Relaxed structures: Cmce Ga(111) on Cmcm CaAg(010)

3 cells of Ga(111) on 4 of CaAg(010), with [11-2] along [10-1]; the film is strained by −1.1% and −2.9% in the plane and +1.7% along its normal. The learned potential PET-MAD placed the film on the substrate, for up to three pairs of terminations. DFT then relaxed up to 6 Å on each side of the interface, with the rest of the substrate held and the rest of the film rigid, and the same atoms of each slab alone.

The interface (Ag24Ca24Ga48), relaxed in r2SCAN+rVV10:
96
Lattice="3.9794 4.6953 0 -7.9589 9.3906 0 0 0 40.32" pbc="T T F"
Ca 0.002 1.175 7.002
Ca -3.978 5.87 7.002
Ca 0.002 5.87 7.002
Ca -3.978 10.566 7.002
Ag -1.992 3.523 7.777
Ag 1.988 3.523 7.777
Ag -5.971 8.218 7.777
Ag -1.992 8.218 7.777
Ag -1.99 5.869 9.395
Ag 1.99 5.869 9.395
Ag -5.969 10.565 9.395
Ag -1.99 10.565 9.395
Ca -0.003 3.521 10.158
Ca -3.983 8.216 10.158
Ca -0.003 8.216 10.158
Ca -3.983 12.912 10.158
Ca -1.99 5.869 12.565
Ca 1.99 5.869 12.565
Ca -5.969 10.565 12.565
Ca -1.99 10.565 12.565
Ag 0 3.522 13.341
Ag -3.979 8.217 13.341
Ag 0 8.217 13.341
Ag -3.979 12.912 13.341
Ag 0 1.174 14.99
Ag -3.979 5.869 14.99
Ag 0 5.869 14.99
Ag -3.979 10.565 14.99
Ca -1.99 3.522 15.765
Ca 1.99 3.522 15.765
Ca -5.969 8.217 15.765
Ca -1.99 8.217 15.765
Ca -3.994 5.886 18.123
Ca 0.029 1.134 18.231
Ca 0.033 5.863 18.16
Ca -4.031 10.598 18.264
Ag -1.951 3.511 18.922
Ag -1.993 8.25 18.929
Ag -5.949 8.262 19.026
Ag 1.94 3.467 19.075
Ag -2.027 5.879 20.457
Ag -1.901 10.583 20.549
Ag 2.029 5.878 20.559
Ag -6.128 10.52 20.886
Ca -0.008 8.179 21.386
Ca -3.825 8.226 21.511
Ca -0.079 3.711 21.566
Ca -4.046 12.81 21.56
Ga -1.967 5.608 23.044
Ga -1.817 11.145 23.094
Ga 2.022 6.222 23.166
Ga -5.885 9.218 23.493
Ga 0.461 1.723 23.757
Ga 2.008 3.692 23.933
Ga -1.753 8.044 23.97
Ga 0.765 8.298 24.244
Ga -3.635 9.802 24.271
Ga -0.01 5.165 24.582
Ga -3.848 6.305 24.651
Ga -3.681 12.399 24.684
Ga -6.764 9.851 26.021
Ga 1.205 6.778 26.286
Ga -2.838 8.281 26.306
Ga 0.899 3.114 26.408
Ga -3.029 4.675 26.685
Ga -3.087 10.867 26.732
Ga -0.68 5.122 27.133
Ga -4.717 6.677 27.109
Ga -4.728 12.969 27.076
Ga -0.806 1.465 27.573
Ga -4.984 9.275 27.641
Ga -0.896 7.736 27.686
Ga 0.005 3.502 29.156
Ga -3.974 5.067 29.156
Ga -3.974 11.327 29.156
Ga 3.809 4.549 29.591
Ga -0.17 6.114 29.591
Ga -4.15 7.68 29.591
Ga 2.154 6.586 30.217
Ga -1.826 8.151 30.217
Ga -5.805 9.716 30.217
Ga 1.937 2.902 30.56
Ga -2.043 4.467 30.56
Ga -2.043 10.727 30.56
Ga 2.926 4.916 32.064
Ga -1.053 6.481 32.064
Ga -5.033 8.046 32.064
Ga -1.353 2.965 32.843
Ga -1.353 9.226 32.843
Ga -5.332 10.791 32.843
Ga 1.05 3.325 33.048
Ga -2.929 4.89 33.048
Ga -2.93 11.15 33.048
Ga 0.934 5.884 33.334
Ga -3.046 7.449 33.334
Ga -7.025 9.014 33.334

The strained slab of Cmce Ga(111) alone (Ga48), relaxed in r2SCAN+rVV10:
48
Lattice="3.9794 4.6953 0 -7.9589 9.3906 0 0 0 24" pbc="T T F"
Ga -1.837 5.566 6.684
Ga -5.864 9.4 7.524
Ga 0.513 1.873 7.586
Ga -5.647 6.833 7.611
Ga -1.759 7.958 7.712
Ga 2.01 3.837 7.765
Ga 2.072 6.426 7.817
Ga 0.654 8.467 7.832
Ga -3.504 9.875 7.99
Ga -0.129 5.01 8.495
Ga -3.767 12.573 8.592
Ga -3.512 6.262 8.66
Ga -6.819 9.946 10.038
Ga 1.089 6.81 10.213
Ga -2.868 8.405 10.156
Ga 0.876 3.16 10.397
Ga -3.072 10.971 10.599
Ga -3.064 4.642 10.658
Ga -4.691 6.713 11.014
Ga -0.716 5.136 11.088
Ga -4.754 12.997 11.06
Ga -0.901 1.498 11.516
Ga -0.97 7.752 11.574
Ga -4.975 9.319 11.553
Ga -0.024 3.516 13.088
Ga -4.003 5.082 13.088
Ga -4.003 11.342 13.088
Ga 3.781 4.564 13.523
Ga -0.199 6.129 13.523
Ga -4.178 7.694 13.523
Ga 2.125 6.601 14.149
Ga -1.855 8.166 14.149
Ga -5.834 9.731 14.149
Ga 1.908 2.916 14.492
Ga -2.071 4.481 14.492
Ga -2.071 10.742 14.492
Ga 2.897 4.93 15.996
Ga -1.082 6.495 15.996
Ga -5.061 8.06 15.996
Ga -1.381 2.98 16.775
Ga -1.381 9.24 16.775
Ga -5.361 10.806 16.775
Ga 1.021 3.339 16.98
Ga -2.958 4.904 16.98
Ga -2.958 11.165 16.98
Ga 0.905 5.898 17.266
Ga -3.074 7.463 17.266
Ga -7.054 9.028 17.266
